Relaxed structures: BaMo on amorphous ZrO2

The learned potential PET-MAD made the oxide and the electrode by melting and quenching. DFT then relaxed the atoms toward forces of 0.1 eV/Å.

A periodic stack of oxide and electrode (Ba16Mo15O84Zr42), relaxed in r2SCAN:
157
Lattice="10.5 0 0 0 10.5 0 0 0 27.5574" pbc="T T T"
Zr 3.453 2.808 0.138
Zr 3.774 9.638 0.253
Zr 1.178 6.11 0.413
Zr 9.467 9.377 0.601
O 8.17 7.685 0.717
Zr 10.117 2.538 0.91
O 0.216 0.518 1.125
Zr 6.811 1.006 1.066
O 5.32 2.684 1.173
O 0.446 4.388 1.31
O 0.323 7.776 1.299
O 5.091 8.242 1.258
O 3.305 0.805 1.434
O 8.075 2.757 1.398
Zr 6.793 4.325 1.933
O 4.972 5.781 1.891
O 7.87 9.864 1.851
O 2.809 3.235 2.038
O 2.196 6.161 2.341
O 2.669 8.949 2.282
Zr 7.167 8.015 2.469
Zr 1.627 0.345 2.598
O 7.594 6.005 2.638
Zr 3.97 7.36 2.835
O 5.852 0.827 2.944
O 0.328 2.349 3.027
Zr 4.309 2.344 3.161
Zr 1.372 4.177 3.312
Zr 0.984 7.634 3.412
O 0.382 9.583 3.539
O 5.711 3.797 3.554
O 0.111 5.832 3.818
O 5.632 7.947 3.899
O 8.603 7.988 3.928
O 8.328 3.908 3.992
O 2.764 1.07 4.113
O 8.5 0.638 4.15
O 3.089 3.982 4.415
Zr 8.678 5.857 4.52
O 2.791 7.493 4.55
Zr 6.6 0.611 4.889
Zr 9.439 2.366 4.954
O 4.978 1.965 5.176
Zr 9.512 9.573 5.242
O 0.666 3.672 5.425
O 6.64 5.964 5.511
Zr 6.22 3.878 5.581
O 0.459 8.001 5.627
O 5.084 9.915 5.743
Zr 3.472 0.613 5.933
O 10.386 0.755 5.907
O 7.416 2.163 5.946
Zr 6.062 7.97 6.038
O 7.533 9.611 6.094
Zr 2.594 3.897 6.378
Zr 2.47 7.752 6.585
O 4.785 4.021 6.883
O 2.528 9.719 7.029
O 2.788 2.046 7.131
Mo 9.879 4.36 7.221
O 2.717 5.742 7.179
Mo 7.968 5.908 7.233
O 4.508 7.673 7.193
Mo 9.976 7.338 7.393
Mo 8.211 8.924 8.037
Ba 0.75 0.825 8.294
Ba 7.401 2.248 8.549
Mo 1.181 5.907 8.559
Ba 4.616 5.24 9.143
Mo 9.456 5.077 9.567
Ba 4.846 8.897 9.597
Mo 7.802 7.038 9.739
Mo 10.265 8.053 9.985
Mo 8.5 9.845 10.259
Mo 1.256 6.278 10.893
Mo 7.7 4.528 11.409
Ba 10.481 2.75 11.91
Mo 9.438 6.144 12.054
Mo 6.48 6.442 12.06
Mo 8.047 8.237 12.091
Ba 6.158 1.449 12.539
Ba 1.791 9.23 12.45
Ba 2.339 5.746 14.297
Ba 7.737 4.861 14.9
Ba 5.152 8.633 14.924
Mo 2.448 9.353 15.002
Ba 9.659 8.808 15.293
Ba 2.414 1.349 15.457
Ba 5.505 1.684 18.784
Ba 2.475 8.42 18.763
Ba 6.154 5.849 19.352
O 4.005 6.802 20.084
Ba 10.032 1.156 20.21
O 0.386 7.769 20.208
O 5.346 3.638 20.399
O 1.742 10.451 20.811
O 4.986 0.458 20.944
Zr 10.172 6.045 20.973
O 10.299 3.486 21.244
O 8.085 5.56 21.22
O 7.336 9.153 21.329
O 7.733 1.948 21.536
O 1.626 5.832 21.71
O 2.803 2.424 21.895
Zr 0.779 8.815 21.94
Zr 3.623 6.76 21.982
Zr 3.304 0.318 22.061
O 2.922 8.675 22.105
Zr 4.803 3.304 22.221
Zr 6.693 0.305 22.257
Zr 8.384 3.759 22.334
Zr 7.763 7.475 22.252
Zr 1.429 3.92 22.428
O 9.983 10.213 22.358
O 5.583 6.928 22.608
O 3.533 4.734 22.954
O 10.021 5.104 23.12
O 5.207 1.6 23.248
O 6.444 4.031 23.27
O 5.405 9.679 23.608
O 0.778 8.537 24.045
O 7.761 0.239 24.097
O 2.885 0.563 24.096
O 8.907 3.041 24.119
O 3.375 7.046 24.221
Zr 9.287 9.288 24.18
O 7.656 7.881 24.334
O 1.428 3.681 24.46
Zr 5.439 7.83 24.518
O 10.296 0.589 25.026
Zr 4.962 0.66 25.128
Zr 3.102 4.963 25.088
Zr 10.027 4.639 25.197
O 8.021 5.31 25.153
Zr 6.33 4.121 25.399
O 5.034 5.71 25.368
Zr 2.172 8.107 25.445
Zr 8.564 1.574 25.499
O 4.248 3.295 25.546
Zr 1.635 1.002 25.669
O 1.428 6.097 25.723
O 4.112 9.121 25.689
O 6.562 2.106 25.767
O 9.388 8.681 26.236
Zr 8.146 7.016 26.382
O 3.575 1.047 26.543
O 9.556 3.123 26.539
O 6.167 7.575 26.457
O 1.751 9.746 26.668
O 9.827 5.884 26.873
O 1.484 2.396 27.16
O 5.661 0.025 27.326
O 8.525 0.672 27.343
O 3.172 4.894 27.275
O 6.503 4.945 27.433
O 2.978 7.474 27.377
Zr 4.871 6.362 27.537

A periodic stack of oxide and electrode (Ba16Mo15O84Zr42), relaxed in r2SCAN:
157
Lattice="10.5 0 0 0 10.5 0 0 0 26.4677" pbc="T T T"
Zr 6.389 1.277 0.01
O 2.278 9.299 0.04
Zr 1.351 3.654 0.082
O 4.993 10.153 0.074
O 2.416 1.785 0.314
O 7.505 10.048 0.261
Zr 8.729 3.407 0.578
O 10.223 5.065 0.909
O 10.431 2.534 1.276
O 7.535 4.897 1.379
O 10.116 7.696 1.432
O 2.786 4.116 1.466
O 2.358 7.164 1.458
O 7.604 2.055 1.565
O 5.138 5.386 1.552
O 5.159 1.848 1.653
Zr 8.47 9.034 1.685
Zr 1.485 9.076 1.971
O 10.258 10.175 2.204
Zr 3.247 2.149 2.253
O 2.624 0.172 2.478
Zr 3.34 5.791 2.559
O 7.461 7.523 2.689
Zr 10.065 6.12 2.774
Zr 6.593 5.469 3.096
O 7.606 10.094 3.115
Zr 6.56 1.433 3.376
Zr 10.437 1.494 3.351
O 1.531 2.82 3.402
O 1.346 5.661 3.515
O 4.839 6.827 3.547
O 8.685 5.075 3.739
O 5.245 10.189 3.651
O 6.068 3.689 3.93
O 2.133 8.476 3.925
O 3.985 1.786 4.143
O 8.603 1.857 4.07
Zr 6.469 8.646 4.237
O 9.844 7.403 4.431
O 3.562 4.756 4.489
Zr 3.358 10.16 4.5
O 1.082 0.416 4.65
Zr 1.531 4.089 5.048
O 6.729 6.49 5.079
O 6.412 1.627 5.468
Zr 4.83 3.104 5.522
Zr 1.142 7.526 5.538
O 4.72 8.54 5.513
O 0.078 2.751 5.575
Zr 4.54 6.449 5.598
Zr 8.65 6.021 5.672
O 7.508 9.258 5.806
O 0.386 5.562 5.986
Zr 8.342 2.29 6.235
O 3.058 0.234 6.381
O 2.631 2.954 6.391
Zr 1.226 1.212 6.536
O 2.795 6.796 6.497
O 8.447 4.298 6.667
O 9.668 0.712 6.792
O 4.94 4.767 6.758
O 0.588 8.818 6.875
Zr 9.033 9.22 7.134
O 8.909 7.123 7.314
Ba 5.512 10.298 7.39
Mo 6.643 4.378 7.83
Ba 10.31 4.998 8.503
Mo 9.194 1.222 8.874
Mo 7.476 7.236 8.889
Ba 3.675 3.164 8.975
Ba 3.869 7.237 9.071
Mo 6.998 2.325 9.273
Mo 7.919 9.672 9.83
Mo 6.366 5.21 10.126
Ba 0.675 9.186 10.411
Mo 8.373 3.686 10.838
Mo 5.817 0.221 10.858
Mo 8.403 6.811 11.05
Ba 1.083 2.582 11.342
Mo 5.97 8.19 11.481
Mo 8.585 1.301 11.589
Mo 6.405 3.204 12.081
Mo 8.008 9.06 12.311
Mo 6.582 5.926 12.572
Ba 3.508 5.634 13.013
Ba 3.518 0.235 13.082
Mo 6.691 0.801 13.056
Ba 9.648 5.387 13.621
Ba 9.846 0.471 14.588
Ba 6.422 8.213 15.188
Ba 6.413 3.45 15.421
Ba 1.525 4.188 17.332
Ba 3.93 0.701 17.437
Ba 9.126 1.175 18.699
O 4.313 9.138 18.986
Ba 5.195 6.097 19.38
O 0.159 4.968 19.49
O 8.072 9.24 19.54
O 2.836 4.697 19.596
O 1.072 8.073 19.641
O 4.952 1.269 19.819
O 8.108 3.299 19.883
Zr 6.17 9.916 19.863
O 5.245 3.81 20.295
Zr 1.647 6.143 20.318
Zr 3.487 2.814 20.42
Zr 2.844 9.223 20.364
O 2.324 0.725 20.527
Zr 9.81 8.781 20.588
Zr 6.523 2.322 20.83
Zr 9.167 4.696 20.783
O 8.959 6.767 20.815
O 3.316 7.211 20.959
O 9.761 0.383 21.143
O 6.104 7.43 21.449
O 6.652 0.198 21.683
O 4.32 9.461 21.734
O 1.144 9.264 21.978
O 2.044 2.974 22.108
O 1.109 5.975 22.232
Zr 1.227 0.896 22.317
O 4.794 2.24 22.323
O 10.002 3.734 22.383
O 7.671 4.954 22.393
Zr 7.729 6.988 22.56
O 8.974 8.747 22.63
O 7.685 2.24 22.695
Zr 4.467 7.444 22.82
Zr 8.524 0.343 22.911
Zr 5.106 0.305 23.084
O 4.11 5.389 23.064
Zr 0.561 7.777 23.317
Zr 1.175 4.322 23.462
O 2.715 0.557 23.676
O 10.212 0.947 23.687
O 9.54 6.37 23.822
O 2.562 7.61 23.805
Zr 4.365 3.584 23.871
Zr 8.503 3.697 23.87
O 6.337 7.206 24.053
O 4.546 9.163 24.247
O 6.884 10.301 24.223
O 2.564 3.482 24.757
O 4.885 1.607 24.913
O 10.365 3.61 24.978
O 5.661 4.227 25.193
O 0.291 8.101 25.268
O 7.871 2.385 25.457
O 8.184 4.992 25.488
O 1.432 5.69 25.492
Zr 6.18 8.792 25.523
Zr 3.259 0.377 25.625
Zr 2.659 7.365 25.823
Zr 9.672 6.533 25.911
O 4.693 7.17 26.067
Zr 6.289 5.71 26.315
O 7.728 7.461 26.372

A periodic stack of oxide and electrode (Ba16Mo15O84Zr42), relaxed in r2SCAN:
157
Lattice="10.5 0 0 0 10.5 0 0 0 26.7675" pbc="T T T"
Zr 4.383 0.969 0.029
Zr 7.554 2.688 0.28
O 9.125 3.989 0.254
Zr 3.955 4.46 0.319
O 5.365 2.821 0.392
O 1.516 8.392 0.379
Zr 7.376 9.781 0.419
O 2.397 5.658 0.686
O 5.492 5.786 0.682
O 0.671 1.069 0.876
O 3.04 0.071 1.104
O 8.463 1.022 1.059
O 9.642 9.236 1.218
O 5.852 0.57 1.516
O 7.903 6.163 1.713
O 0.732 3.454 1.815
O 0.022 6.1 1.837
O 4.647 8.475 1.822
Zr 2.612 8.837 2.02
Zr 2.363 1.83 2.123
O 7.191 3.448 2.098
Zr 5.987 6.988 2.226
O 3.491 3.797 2.335
O 7.123 8.761 2.265
Zr 9.929 0.476 2.497
Zr 5.402 2.481 2.646
Zr 9.091 4.459 2.571
Zr 1.698 5.159 2.749
Zr 9.179 7.601 2.74
O 2.48 7.043 2.973
O 1.379 10.274 3.09
Zr 5.463 9.976 3.313
O 3.986 1.09 3.477
O 6.612 1.125 3.832
O 9.405 1.788 4.01
O 9.243 9.646 3.976
O 0.135 4.506 4.117
O 5.203 6.845 4.074
O 3.666 9.18 4.082
O 1.957 2.331 4.254
O 7.864 7.189 4.332
O 0.015 7.372 4.309
O 7.997 4.381 4.393
O 5.292 3.51 4.479
O 2.716 5.232 4.832
Zr 3.198 7.246 4.921
Zr 2.489 0.238 4.974
O 6.395 9.467 5.142
Zr 7.961 0.469 5.204
Zr 9.258 5.819 5.255
Zr 0.211 2.76 5.407
Zr 3.468 3.31 5.462
Zr 6.386 7.496 5.718
Zr 10.382 8.903 5.703
O 0.628 0.611 5.852
Zr 6.748 3.799 5.918
O 1.978 8.716 5.92
O 3.57 1.23 6.266
O 7.62 2.066 6.42
O 4.478 7.358 6.447
O 7.306 5.802 6.502
O 9.687 4.08 6.586
O 1.776 3.315 6.708
O 8.78 9.791 6.668
O 9.918 7.27 6.827
O 4.746 3.697 7.005
Ba 1.125 5.57 7.895
Ba 3.891 8.876 8.321
Ba 2.668 1.922 8.636
Mo 7.068 5.719 8.596
Ba 8.765 2.63 8.82
Mo 5.148 4.4 8.846
Ba 9.012 8.518 9.064
Mo 5.726 6.918 10.368
Mo 3.432 5.58 10.555
Mo 8.449 5.583 10.747
Mo 6.551 4.187 10.982
Mo 1.917 7.572 11.047
Mo 4.42 3.031 11.283
Mo 0.52 5.602 11.384
Mo 2.208 3.82 11.911
Ba 6.283 0.073 12.183
Mo 4.121 7.915 12.17
Ba 1.677 0.36 12.413
Mo 6.87 6.769 12.46
Mo 4.85 5.218 12.656
Mo 2.312 6.084 13.279
Ba 9.189 3.72 13.538
Ba 9.835 7.913 13.682
Mo 2.733 8.212 14.147
Ba 4.112 2.723 14.782
Ba 5.55 7.514 15.181
Ba 1.761 5.53 16.798
Ba 1.693 8.98 18.077
Ba 5.961 6.671 18.947
Ba 2.672 2.442 19.253
O 1.161 6.694 19.444
O 3.696 8.074 19.62
O 3.76 5.12 19.886
O 10.061 9.109 19.993
O 2.254 -0.001 20.134
O 6.237 9.772 20.233
O 4.895 2.399 20.305
O 8.044 7.24 20.352
Ba 7.343 1.837 20.478
O 6.672 4.778 20.465
O 0.268 2.079 20.606
Zr 10.186 7.189 20.763
Zr 2.796 6.684 20.894
Zr 4.281 9.6 20.854
Zr 0.421 0.053 21.092
O 9.512 5.166 21.207
Zr 4.873 4.124 21.271
Zr 7.489 8.854 21.564
Zr 0.086 3.588 21.934
O 1.576 5.08 21.945
O 1.317 7.943 21.902
Zr 7.683 5.717 22.038
O 8.867 0.069 22.089
O 4.02 5.861 22.515
O 3.694 0.036 22.633
O 9.081 7.502 22.599
O 1.128 0.056 22.918
O 6.509 1.372 22.935
O 9.005 2.867 22.916
O 3.828 3.137 22.865
O 6.285 4.346 22.865
Zr 5.306 7.272 23.307
O 1.344 2.97 23.436
Zr 2.583 1.396 23.705
Zr 2.205 8.741 23.7
O 7.121 9.092 23.652
Zr 2.554 4.762 23.763
Zr 8.619 1.146 23.889
Zr 5.474 10.32 23.904
O 7.199 6.457 24.17
Zr 5.733 3.101 24.291
O 4.232 8.605 24.308
O 2.245 6.75 24.502
Zr 8.722 8.028 24.555
O 4.398 1.497 24.761
O 0.344 8.447 24.819
O 4.178 4.427 25.07
O 2.192 10.444 25.172
O 10.235 1.586 25.272
O 7.184 1.683 25.253
O 1.144 4.603 25.394
O 8.848 9.962 25.43
O 6.917 4.164 25.592
O 9.5 6.409 25.685
O 5.749 10.061 25.977
Zr 1.002 6.621 26.162
Zr 0.326 10.085 26.212
Zr 7.651 5.831 26.359
O 7.45 7.897 26.36
Zr 0.548 3.025 26.533
O 2.644 2.608 26.753

A periodic stack of oxide and electrode (Ba16Mo15O84Zr42), relaxed in r2SCAN:
157
Lattice="10.5 0 0 0 10.5 0 0 0 25.3409" pbc="T T T"
O 5.756 3.769 0.018
Zr 7.021 8.503 0.043
Zr 7.474 5.1 0.113
O 2.03 5.723 0.098
O 7.764 10.412 0.078
O 8.335 2.996 0.189
Zr 6.601 1.749 0.299
Zr 4.098 5.592 0.454
O 10.164 1.229 0.951
O 8.252 6.996 0.957
O 3.707 7.622 1.088
O 0.331 3.691 1.219
O 2.359 10.4 1.285
O 10.067 9.037 1.393
O 5.05 1.366 1.636
O 3.272 4.036 1.683
O 6.099 8.844 1.898
O 5.486 5.873 2.018
O 0.252 6.521 1.984
O 7.925 4.492 2.125
O 7.541 1.555 2.152
Zr 9.147 2.798 2.238
Zr 0.765 0.096 2.417
Zr 1.459 4.904 2.386
Zr 3.823 2.385 2.838
Zr 4.705 7.693 2.944
Zr 9.552 7.815 3.1
Zr 6.448 0.096 3.172
O 2.076 1.422 3.477
Zr 6.663 5.104 3.549
O 2.835 6.385 3.516
O 9.94 1.378 3.639
O 10.317 4.011 3.664
O 5.178 3.671 3.841
O 0.543 9.106 3.845
O 8.162 9.375 3.756
O 3.424 8.959 3.921
O 4.88 1.103 4.249
O 2.447 3.829 4.197
O 8.073 6.637 4.163
O 5.402 6.478 4.629
O 0.103 6.788 4.789
Zr 1.976 7.796 4.843
Zr 0.807 2.528 4.851
O 7.643 4.006 4.996
Zr 3.821 5.046 5.13
Zr 8.716 0.395 5.282
Zr 6.986 8.279 5.335
Zr 9.334 5.191 5.391
Zr 6.121 2.308 5.614
Zr 4.391 10.005 5.58
O 0.038 1.205 6.18
O 0.289 3.958 6.219
O 2.75 6.334 6.244
O 4.763 3.889 6.446
O 2.599 9.07 6.375
O 8.446 9.242 6.491
O 7.761 1.655 6.623
O 5.518 8.68 6.688
O 4.974 1.061 6.867
O 8.926 5.586 7.254
Ba 0.506 9.769 7.909
Ba 0.888 5.782 8.072
Ba 9.596 2.727 8.256
Ba 3.85 7.689 8.345
Ba 6.905 10.28 8.453
Ba 4.078 2.75 8.657
Ba 7.761 5.831 9.553
Mo 9.338 8.462 10.955
Mo 1.62 2.719 11.07
Mo 1.218 8.121 11.124
Mo 2.03 0.009 11.188
Mo 0.652 5.551 11.332
Mo 10.119 0.443 11.495
Mo 9.93 3.319 11.792
Ba 4.278 6.638 11.87
Ba 4.468 1.772 12.732
Mo 9.645 6.847 12.799
Mo 2.054 4.461 13.058
Mo 2.891 9.42 13.349
Ba 7.339 9.657 13.265
Mo 1.013 1.739 13.428
Mo 0.276 9.454 13.376
Mo 1.542 7.185 13.687
Ba 7.224 4.485 13.877
Mo 10.366 4.47 13.962
Mo 1.669 0.045 15.081
Ba 9.286 1.62 16.218
Ba 4.2 7.792 16.409
Ba 1.896 3.908 16.488
Ba 9.759 7.472 16.476
Ba 4.892 1.308 16.875
O 7.375 1.734 18.074
O 0.332 2.543 18.542
O 0.253 9.429 18.539
O 5.117 6.777 18.693
O 5.406 10.111 18.807
O 2.844 0.948 18.918
O 5.027 3.092 18.898
O 7.499 5.219 18.892
O 0.275 6.079 19.074
O 2.827 7.976 19.08
Zr 7.361 0.085 19.341
Zr 7.017 3.266 19.393
O 2.543 4.434 19.404
Zr 0.666 0.75 19.551
Zr 0.789 7.956 19.736
Zr 6.829 6.738 19.835
Zr 0.327 4.173 19.876
Zr 3.595 6.179 19.866
O 7.83 8.535 19.917
Zr 3.77 9.785 19.949
Zr 3.483 2.617 20.072
O 9.293 0.632 20.292
O 8.903 3.708 20.594
O 1.78 9.71 20.805
O 1.47 2.126 20.979
O 5.242 6.077 21.174
O 4.063 0.941 21.279
O 6.384 3.052 21.373
O 2.363 6.818 21.401
O 6.863 10.476 21.408
O 10.323 8.302 21.499
O 4.555 8.801 21.58
O 7.99 6.612 21.653
Zr 8.113 1.709 21.823
O 0.505 4.8 21.777
O 3.548 3.552 21.901
Zr 8.368 8.814 22.002
Zr 8.959 4.977 22.447
Zr 1.722 8.499 22.619
Zr 5.216 0.033 22.867
O 9.008 0.033 22.917
Zr 2.376 1.73 22.889
Zr 5.122 7.134 22.936
O 9.254 2.977 23.031
Zr 5.367 3.483 23.105
Zr 2.061 5.328 23.202
O 6.587 8.598 23.196
O 2.911 10.183 23.33
O 7.104 4.73 23.386
O 0.692 6.765 23.425
O 6.638 1.612 23.527
O 4.171 5.22 23.699
O 3.322 7.621 23.73
O 4.221 1.854 23.783
O 0.686 1.108 23.941
O 1.654 3.451 23.872
O 8.96 8.292 24.22
O 9.416 5.276 24.541
O 1.04 8.881 24.625
Zr 10.368 2.836 24.72
O 5.096 9.786 24.813
Zr 9.802 10.197 24.791
O 5.938 6.688 24.87
Zr 10.361 7.086 25.303
Zr 3.188 9.238 25.285

A periodic stack of oxide and electrode (Ba16Mo15O84Zr42), relaxed in r2SCAN:
157
Lattice="10.5 0 0 0 10.5 0 0 0 26.4654" pbc="T T T"
Zr 5.079 5.371 0.013
Zr 2.114 2.544 0.222
Zr 7.456 2.926 0.415
Zr 2.145 8.253 0.397
Zr 9.762 0.439 0.455
Zr 9.897 5.672 0.666
O 3.199 0.983 1.02
O 6.312 6.836 1.031
O 0.834 9.629 0.962
O 5.96 9.554 0.984
O 3.539 3.894 1.124
O 1.065 6.698 1.108
O 0.895 4.156 1.232
O 3.709 6.54 1.24
O 5.909 1.697 1.391
O 6.129 4.294 1.52
O 0.679 1.64 1.553
O 8.745 4.251 1.612
O 8.691 9.637 1.713
O 8.487 1.641 1.824
O 3.202 8.989 1.931
Zr 2.275 5.298 2.258
Zr 5.042 7.982 2.309
Zr 7.03 0.163 2.486
Zr 2.049 0.248 2.612
O 9.418 6.535 2.706
Zr 9.97 2.865 2.935
Zr 5.082 3.177 2.934
Zr 7.428 5.676 2.888
O 7.148 7.854 3.051
O 3.551 1.79 3.469
Zr 9.192 8.513 3.479
O 5.436 9.697 3.504
O 3.528 4.381 3.783
O 0.43 9.725 3.805
O 0.784 4.227 3.863
O 2.07 6.659 3.915
O 1.064 1.672 3.984
O 6.162 1.681 4.026
O 6.255 4.441 4.124
O 5.005 7.098 4.14
O 7.97 10.128 4.262
O 2.879 9.95 4.447
O 9.104 2.078 4.585
Zr 10.043 5.665 4.676
Zr 4.544 0.514 4.892
Zr 6.692 8.438 5.007
Zr 2.308 2.939 5.089
Zr 1.695 8.44 5.14
O 10.28 7.643 5.154
Zr 3.695 5.911 5.308
Zr 0.076 0.716 5.618
Zr 7.519 1.416 5.746
Zr 7.162 5.16 5.978
O 3.774 1.953 6.1
O 6.05 10.394 6.149
O 2.417 4.592 6.29
O 3.035 7.519 6.347
O 9.219 5.262 6.447
O 0.99 2.199 6.561
O 7.007 3.121 6.636
O 5.135 5.408 6.63
O 7.015 7.279 6.648
O 0.928 9.639 6.619
O 8.932 0.438 6.787
Ba 9.284 8.239 7.572
Ba 4.71 3.301 8.03
Ba 4.835 7.683 8.167
Ba 0.576 4.359 8.297
Ba 1.26 0.257 9.581
Mo 0.401 7.921 11.291
Mo 4.278 5.301 11.386
Mo 2.899 7.46 11.358
Mo 2.742 3.339 11.52
Ba 7.054 3.381 11.677
Mo 9.712 5.692 11.751
Mo 0.183 3.067 11.889
Ba 6.817 7.593 11.866
Mo 1.628 5.531 12.24
Ba 4.234 0.21 12.748
Mo 1.072 1.085 13.143
Mo 1.274 8.617 13.443
Mo 4.031 4.67 13.782
Mo 3.415 7.314 13.796
Mo 2.248 2.984 13.932
Mo 10.048 6.735 13.871
Ba 8.872 0.073 14.049
Mo 10.316 4.052 14.074
Mo 1.797 5.728 14.754
Ba 7.027 5.576 15.021
Ba 2.238 0.275 16.37
Ba 10.343 7.309 17.418
Ba 9.666 3.376 17.548
Ba 3.752 4.415 17.526
Ba 5.518 8.003 18.459
O 2.023 0.373 19.282
Ba 9.826 0.033 19.694
Zr 2.201 2.306 19.878
O 5.05 5.416 19.991
O 3.355 7.956 19.977
O 0.165 2.605 20.136
O 2.347 4.588 20.085
O 10.399 7.072 20.089
O 8.809 4.639 20.313
O 7.896 1.452 20.419
O 7.049 7.304 20.438
O 3.99 1.465 20.592
O 5.457 9.742 20.617
Zr 0.421 5.131 20.654
Zr 3.204 9.857 20.732
Zr 6.913 5.299 20.774
Zr 3.515 6.186 21.122
Zr 6.01 1.271 21.31
Zr 8.988 2.9 21.533
O 1.247 9.695 21.542
O 6.793 3.321 21.613
O 8.736 9.039 21.73
Zr 0.053 8.087 21.867
Zr 6.588 8.507 21.943
O 1.671 6.719 21.951
O 4.76 7.464 22.384
O 0.277 4.05 22.468
O 6.823 0.031 22.692
O 3.078 4.871 22.75
O 6.906 5.623 22.808
O 3.418 9.782 22.813
O 5.061 2.247 22.934
O 9.485 1.325 22.971
O 1.79 1.839 22.96
O 9.941 6.565 23.119
O 8.517 3.709 23.531
Zr 3.324 3.03 23.582
Zr 8.65 10.092 23.626
Zr 6.431 3.56 23.807
Zr 1.306 5.601 23.755
O 0.042 9.254 23.802
Zr 1.667 10.486 23.758
O 7.504 8.084 23.907
Zr 8.377 5.982 24.248
Zr 4.042 8.223 24.182
Zr 10.371 2.84 24.261
O 4.718 4.274 24.761
O 1.785 3.758 24.917
O 2.427 6.976 24.87
O 5.388 9.603 25
O 3.514 1.794 25.211
O 10.137 5.045 25.174
O 6.377 2.034 25.338
O 5.332 7.054 25.269
O 2.733 9.486 25.306
O 0.795 1.141 25.362
O 7.144 4.659 25.564
O 8.331 10.036 25.621
O 9.148 2.322 25.902
Zr 6.929 8.329 26.005
O 8.61 6.984 26.09
Zr 4.918 0.717 26.188

A periodic stack of oxide and electrode (Ba16Mo15O84Zr42), relaxed in r2SCAN:
157
Lattice="10.5 0 0 0 10.5 0 0 0 25.4834" pbc="T T T"
Zr 3.698 3.488 0.048
O 7.971 6.89 0.043
O 10.137 8.513 0.067
Zr 0.441 10.435 0.151
Zr 3.849 0.151 0.254
Zr 7.883 2.173 0.376
Zr 7.13 8.751 0.564
O 7.335 4.168 1.037
O 1.926 3.477 1.105
O 4.608 4.91 1.218
O 5.751 7.42 1.165
O 4.571 1.889 1.296
O 9.914 3.078 1.306
O 2.392 7.695 1.339
O 2.083 0.717 1.427
Zr 0.437 7.208 1.38
O 6.794 0.032 1.609
O 10.316 0.493 2.175
O 4.123 9.729 2.151
O 9.613 5.921 2.438
Zr 4.063 7.468 2.387
O 8.368 8.553 2.384
O 7.913 2.078 2.553
Zr 1.009 2.312 2.588
Zr 8.604 4.154 2.729
Zr 1.839 9.626 2.817
Zr 8.485 0.057 2.974
Zr 5.339 0.826 3.027
Zr 4.203 4.404 3.334
O 2.695 5.869 3.307
O 0.536 7.959 3.4
O 5.223 6.283 3.576
O 2.618 3.045 3.812
O 5.404 2.732 3.882
O 10.163 3.372 3.924
Zr 8.934 7.188 3.984
O 3.179 8.355 4.12
O 6.803 0.1 4.243
O 1.427 0.672 4.212
O 7.77 5.353 4.188
O 4.123 0.38 4.708
O 9.284 9.925 4.738
Zr 1.751 6.824 4.846
O 10.261 6.251 5.241
Zr 6.034 6.262 5.412
Zr 2.775 1.773 5.5
O 7.556 7.779 5.458
Zr 5.999 3.122 5.821
Zr 0.145 4.089 5.855
O 1.873 5.113 6.059
O 1.457 8.508 6.07
Zr 3.82 9.186 6.065
Zr 7.52 10.112 6.113
Zr 0.508 10.352 6.059
O 0.834 2.168 6.314
O 4.397 7.143 6.281
O 7.211 1.62 6.584
O 4.279 2.707 6.647
O 2.625 0.181 6.907
O 6.299 4.833 6.921
O 5.645 9.6 6.919
O 9.212 10.058 7.212
O 9.55 4.278 7.415
Ba 10.002 7.485 7.765
Ba 3.571 5.034 7.876
Ba 9.773 1.657 8.719
Ba 5.37 1.207 8.819
Mo 2.063 10.3 8.985
Ba 7.793 4.667 9.152
Ba 5.508 8.093 9.233
Mo 1.931 8.198 10.18
Mo 2.482 1.419 10.709
Mo 9.756 7.857 10.978
Mo 3.62 9.998 11.371
Ba 1.433 4.958 11.486
Mo 0.341 10.119 11.452
Mo 7.828 9.531 11.6
Mo 8.811 1.338 12.188
Mo 1.831 8.22 12.639
Mo 0.631 1.822 12.786
Ba 5.288 2.171 12.878
Ba 8.345 5.267 13.073
Mo 9.9 8.337 13.277
Ba 5.217 7.884 13.401
Mo 2.504 0.194 13.506
Mo 7.889 10.239 13.824
Mo 10.278 0.159 14.503
Mo 1.722 9.085 14.997
Ba 1.795 5.806 15.558
Ba 8.02 2.557 16.408
Ba 1.609 1.76 16.891
Ba 4.712 9.913 17.06
Ba 9.325 8.366 17.202
O 0.768 6.337 17.812
Ba 5.825 6.308 17.809
O 10.216 3.228 18.061
O 6.536 4.014 18.13
O 3.479 5.763 18.839
O 8.581 6.198 18.875
Zr 10.201 5.048 18.975
O 7.06 8.543 19.048
O 3.041 9.171 19.016
O 3.166 2.299 19.092
O 7.676 1.646 19.223
Zr 2.071 7.383 19.188
O 5.164 0.279 19.538
O 0.927 0.678 19.522
Zr 9.755 1.796 19.677
Zr 6.913 3.461 19.925
Zr 3.27 4.098 20.032
Zr 7.098 10.282 20.046
Zr 3.197 0.472 20.115
O 1.254 5.409 20.285
O 9.085 3.745 20.417
Zr 8.007 7.226 20.565
Zr 10.434 9.691 20.848
O 5.086 3.718 20.911
O 7.124 5.273 20.97
O 1.475 8.137 20.972
O 8.431 9.174 21.334
O 2.034 3.297 21.492
O 9.486 1.075 21.638
O 6.143 7.449 21.568
O 3.96 1.411 21.829
O 3.545 5.608 21.768
O 1.715 0.19 21.858
O 7.225 2.749 22.042
O 9.208 6.49 22.131
O 6.489 0.064 22.164
Zr 5.525 5.551 22.33
Zr 1.637 5.343 22.389
O 3.838 9.057 22.363
Zr 8.592 4.244 22.51
Zr 2.164 1.897 22.911
Zr 5.539 2.103 22.901
Zr 1.938 8.817 22.889
O 0.043 4.237 22.956
Zr 5.601 8.712 23.073
O 10.257 9.344 23.136
Zr 8.43 0.125 23.151
O 1.209 7.012 23.458
O 7.272 5.281 23.607
O 5.117 3.98 23.973
O 5.245 6.825 23.966
Zr 9.481 7.293 24.02
O 7.693 8.815 23.971
O 2.291 4.068 24.066
O 3.748 1.721 24.326
O 6.697 1.434 24.409
O 0.837 1.733 24.449
O 8.855 3.178 24.381
O 2.26 9.835 24.686
Zr 0.315 3.772 25.036
O 5.316 9.49 24.997
O 8.949 0.455 25.211
O 10.437 5.805 25.296
Zr 6.336 5.681 25.452
